Relaxed surfaces of FeNiAl2 (Fm-3m)

Miller indices refer to the conventional cell with roughly a = 5.7 Å. A slab's termination, or an adsorbate's site, needn't be the most stable one. Unless it was free, the lattice is the bulk crystal's, which may come from another functional.

A (110) slab (24 Al, 12 Fe and 12 Ni atoms), relaxed in r2SCAN:
48
Lattice="6.9869 0 0 2.2027 6.6306 0 0 0 24.3605" pbc="T T F"
Fe 3.493 0 6.991
Al 1.116 0.802 6.965
Al 3.479 2.514 6.965
Fe 1.101 3.315 6.991
Al 5.711 4.117 6.965
Al 8.074 5.829 6.965
Ni 5.791 1.658 7.168
Ni 3.399 4.973 7.168
Fe 0 0 9.112
Al 4.653 0.838 9.133
Ni 2.297 1.658 9.077
Al 6.929 2.477 9.133
Fe 4.595 3.315 9.112
Al 2.26 4.153 9.133
Ni 6.892 4.973 9.077
Al 4.537 5.792 9.133
Fe 3.493 0 11.147
Fe 1.101 3.315 11.147
Al 1.147 0.828 11.152
Ni 5.791 1.658 11.171
Al 3.448 2.488 11.152
Al 5.742 4.143 11.152
Ni 3.399 4.973 11.171
Al 8.043 5.803 11.152
Fe 0 0 13.213
Al 4.64 0.828 13.208
Ni 2.297 1.658 13.189
Al 6.941 2.488 13.208
Fe 4.595 3.315 13.213
Al 2.248 4.143 13.208
Ni 6.892 4.973 13.189
Al 4.549 5.803 13.208
Fe 3.493 0 15.248
Al 1.159 0.838 15.227
Al 3.436 2.477 15.227
Fe 1.101 3.315 15.248
Al 5.754 4.153 15.227
Al 8.03 5.792 15.227
Ni 5.791 1.658 15.283
Ni 3.399 4.973 15.283
Ni 2.297 1.658 17.192
Ni 6.892 4.973 17.192
Fe 0 0 17.37
Al 4.609 0.802 17.395
Al 6.972 2.514 17.395
Fe 4.595 3.315 17.37
Al 2.217 4.117 17.395
Al 4.58 5.829 17.395

A (111) slab (32 Al, 16 Fe and 16 Ni atoms), relaxed in r2SCAN:
64
Lattice="6.9869 0 0 0 8.1764 0 0 0 27.4012" pbc="T T F"
Fe 5.631 1.937 7.213
Fe 5.631 6.025 7.213
Al 3.209 2.061 7.949
Al 6.951 4.007 7.913
Al 3.209 6.149 7.949
Al 6.951 8.095 7.913
Ni 4.528 0.027 8.631
Ni 4.528 4.115 8.631
Ni 0.959 1.999 8.774
Ni 0.959 6.087 8.774
Al 2.161 4.073 9.521
Al 2.161 8.161 9.521
Al 5.629 2.058 9.622
Al 5.629 6.146 9.622
Fe 6.81 0.002 10.402
Fe 3.287 2.037 10.385
Fe 6.81 4.09 10.402
Fe 3.287 6.125 10.385
Al 0.959 2.042 11.222
Al 4.45 4.087 11.174
Al 0.959 6.13 11.222
Al 4.45 8.175 11.174
Ni 2.116 4.086 12.038
Ni 2.116 8.174 12.038
Ni 5.595 2.044 12.056
Ni 5.595 6.132 12.056
Al 3.249 2.044 12.872
Al 6.756 4.087 12.868
Al 3.249 6.132 12.872
Al 6.756 8.175 12.868
Fe 4.41 0.001 13.688
Fe 0.908 2.043 13.713
Fe 4.41 4.09 13.688
Fe 0.908 6.131 13.713
Al 2.068 0 14.529
Al 5.548 2.046 14.534
Al 2.068 4.088 14.529
Al 5.548 6.134 14.534
Ni 6.709 0 15.346
Ni 6.709 4.088 15.346
Ni 3.201 2.046 15.363
Ni 3.201 6.134 15.363
Al 4.358 0.002 16.179
Al 0.868 2.046 16.227
Al 4.358 4.09 16.179
Al 0.868 6.134 16.227
Fe 2.03 0.007 17.016
Fe 5.495 2.042 16.999
Fe 2.03 4.096 17.016
Fe 5.495 6.13 16.999
Al 6.675 4.074 17.779
Al 6.675 8.162 17.779
Al 3.156 2.06 17.881
Al 3.156 6.148 17.881
Ni 4.359 0.045 18.628
Ni 4.359 4.133 18.628
Ni 0.789 2.017 18.77
Ni 0.789 6.105 18.77
Al 5.353 2.125 19.488
Al 2.108 4.071 19.452
Al 5.353 6.213 19.488
Al 2.108 8.159 19.452
Fe 6.673 0.107 20.188
Fe 6.673 4.195 20.188

A (331) slab (64 Al, 32 Fe and 32 Ni atoms), relaxed in r2SCAN:
128
Lattice="8.1764 0 0 0 17.4826 0 0 0 24.7396" pbc="T T F"
Fe 8.161 0.19 7.164
Fe 6.148 8.932 7.164
Al 2.176 1.41 7.477
Al 5.993 1.426 7.474
Al 0.139 10.168 7.474
Al 3.956 10.152 7.477
Ni 8.175 2.67 7.802
Ni 6.133 11.412 7.802
Ni 4.087 2.872 7.884
Al 2.012 4.108 7.938
Ni 2.045 11.613 7.884
Al 4.121 12.85 7.938
Al 6.151 4.12 7.988
Al 8.157 12.861 7.988
Fe 0.02 5.519 8.278
Fe 4.037 5.53 8.282
Fe 2.095 14.271 8.282
Fe 6.113 14.261 8.278
Al 2.025 6.97 8.608
Al 4.107 15.712 8.608
Al 6.124 6.875 8.688
Al 0.008 15.616 8.688
Ni 4.101 8.237 9.024
Ni 8.139 8.24 9.026
Ni 2.031 16.978 9.024
Ni 6.17 16.981 9.026
Al 4.093 0.897 9.352
Al 2.04 9.638 9.352
Al 0.01 0.903 9.48
Al 6.122 9.644 9.48
Fe 2.06 2.301 9.75
Fe 6.129 2.28 9.766
Fe 0.003 11.021 9.766
Fe 4.072 11.042 9.75
Al 8.174 3.633 10.046
Al 6.134 12.374 10.046
Al 4.106 3.663 10.101
Al 2.026 12.404 10.101
Ni 2.04 5.04 10.33
Ni 4.092 13.782 10.33
Ni 6.158 5.021 10.382
Ni 8.151 13.763 10.382
Al 0.007 6.423 10.719
Al 4.098 6.407 10.694
Al 2.035 15.148 10.694
Al 6.125 15.164 10.719
Fe 2.05 7.787 10.99
Fe 4.082 16.529 10.99
Fe 6.134 7.767 11.062
Fe 8.174 16.508 11.062
Al 2.048 0.413 11.352
Al 6.134 0.415 11.379
Al 4.085 9.155 11.352
Al 8.174 9.156 11.379
Ni 0.009 1.804 11.743
Ni 4.096 1.787 11.709
Ni 2.036 10.528 11.709
Ni 6.124 10.545 11.743
Al 2.058 3.186 12.041
Al 4.074 11.927 12.041
Al 6.137 3.165 12.072
Al 8.171 11.906 12.072
Fe 0.01 4.545 12.357
Fe 4.098 4.561 12.383
Fe 2.034 13.302 12.383
Fe 6.122 13.287 12.357
Al 2.049 5.941 12.667
Al 6.147 5.92 12.699
Al 4.083 14.682 12.667
Al 8.162 14.661 12.699
Ni 0.008 7.319 13.031
Ni 4.097 7.302 12.996
Ni 2.035 16.043 12.996
Ni 6.124 16.06 13.031
Al 2.046 8.691 13.361
Al 6.136 8.692 13.387
Al 4.086 17.432 13.361
Al 8.173 17.434 13.387
Fe 2.046 1.339 13.678
Fe 6.139 1.319 13.75
Fe 4.086 10.081 13.678
Fe 8.17 10.06 13.75
Al 0.009 2.699 14.046
Al 4.096 2.683 14.021
Al 2.037 11.424 14.021
Al 6.123 11.44 14.046
Ni 2.07 4.084 14.358
Ni 6.128 4.066 14.409
Ni 0.004 12.807 14.409
Ni 4.063 12.826 14.358
Al 0.018 5.443 14.639
Al 6.115 14.184 14.639
Al 4.086 5.473 14.693
Al 2.046 14.214 14.693
Fe 2.041 6.826 14.974
Fe 6.148 6.805 14.989
Fe 8.16 15.546 14.989
Fe 4.091 15.567 14.974
Al 4.099 8.203 15.259
Al 2.034 16.944 15.259
Al 0.004 8.209 15.388
Al 6.128 16.95 15.388
Ni 0.013 0.869 15.716
Ni 4.051 0.866 15.714
Ni 2.082 9.607 15.714
Ni 6.119 9.611 15.716
Al 6.114 2.136 16.131
Al 2.036 2.231 16.052
Al 0.019 10.877 16.131
Al 4.096 10.972 16.052
Fe 4.108 3.587 16.461
Fe 8.125 3.576 16.458
Fe 2.025 12.328 16.461
Fe 6.184 12.317 16.458
Al 2.063 4.986 16.752
Al 6.1 4.997 16.801
Al 0.033 13.739 16.801
Al 4.069 13.727 16.752
Ni 8.175 6.234 16.856
Ni 4.087 6.436 16.937
Ni 6.133 14.975 16.856
Ni 2.045 15.177 16.937
Al 1.905 7.679 17.266
Al 6.264 7.695 17.262
Al 4.227 16.421 17.266
Al 8.045 16.436 17.262
Fe 2.06 0.174 17.575
Fe 4.072 8.915 17.575

A (210) slab (48 Al, 24 Fe and 24 Ni atoms, net moment 0.3 μB), relaxed in r2SCAN:
96
Lattice="5.7816 0 0 0 12.7216 0 0 0 29.59" pbc="T T F"
Al 1.438 6.821 7.175
Al 4.344 6.821 7.175
Fe 0 4.971 7.756
Ni 2.891 5.043 7.805
Fe 2.891 11.763 7.763
Ni 0 11.488 7.859
Al 1.523 3.092 8.26
Al 4.258 3.092 8.26
Al 1.449 9.584 8.276
Al 4.333 9.584 8.276
Fe 0 1.133 8.731
Fe 2.891 7.695 8.901
Ni 2.891 1.2 9.028
Ni 0 7.615 8.995
Al 1.478 5.671 9.667
Al 4.303 5.671 9.667
Al 1.437 12.013 9.719
Al 4.344 12.013 9.719
Ni 0 3.72 10.225
Fe 2.891 3.716 10.288
Fe 0 10.08 10.287
Ni 2.891 10.091 10.31
Al 1.443 1.809 10.912
Al 4.339 1.809 10.912
Al 1.456 8.177 10.924
Al 4.326 8.177 10.924
Fe 0 6.26 11.57
Ni 2.891 6.264 11.587
Ni 0 12.625 11.608
Fe 2.891 12.615 11.598
Al 1.44 4.33 12.202
Al 4.342 4.33 12.202
Al 1.448 10.692 12.23
Al 4.333 10.692 12.23
Fe 0 2.412 12.844
Ni 2.891 2.42 12.855
Ni 0 8.78 12.869
Fe 2.891 8.772 12.874
Al 1.449 0.505 13.515
Al 4.333 0.505 13.515
Al 1.442 6.86 13.512
Al 4.34 6.86 13.512
Ni 0 4.938 14.142
Fe 2.891 4.94 14.143
Fe 0 11.303 14.153
Ni 2.891 11.301 14.154
Al 1.447 3.025 14.783
Al 4.335 3.025 14.783
Al 1.444 9.385 14.807
Al 4.337 9.385 14.807
Ni 0 1.108 15.436
Fe 2.891 1.107 15.437
Fe 0 7.47 15.447
Ni 2.891 7.472 15.448
Al 1.449 5.55 16.078
Al 4.333 5.55 16.078
Al 1.442 11.905 16.075
Al 4.34 11.905 16.075
Fe 0 3.637 16.716
Ni 2.891 3.629 16.721
Ni 0 9.99 16.735
Fe 2.891 9.997 16.746
Al 1.443 1.718 17.36
Al 4.339 1.718 17.36
Al 1.451 8.079 17.388
Al 4.33 8.079 17.388
Ni 0 6.145 18.003
Fe 2.891 6.15 18.02
Fe 0 12.516 17.992
Ni 2.891 12.506 17.982
Al 1.435 4.232 18.666
Al 4.347 4.232 18.666
Al 1.448 10.6 18.679
Al 4.333 10.6 18.679
Ni 0 2.318 19.28
Fe 2.891 2.33 19.303
Fe 0 8.693 19.302
Ni 2.891 8.689 19.365
Al 1.453 0.396 19.871
Al 4.328 0.396 19.871
Al 1.412 6.739 19.923
Al 4.369 6.739 19.923
Ni 2.891 4.795 20.595
Ni 0 11.21 20.562
Fe 0 4.714 20.689
Fe 2.891 11.276 20.859
Al 1.442 2.825 21.314
Al 4.34 2.825 21.314
Al 1.368 9.317 21.33
Al 4.414 9.317 21.33
Ni 2.891 0.921 21.731
Fe 0 0.646 21.827
Ni 0 7.366 21.785
Fe 2.891 7.438 21.834
Al 1.453 5.588 22.415
Al 4.329 5.588 22.415
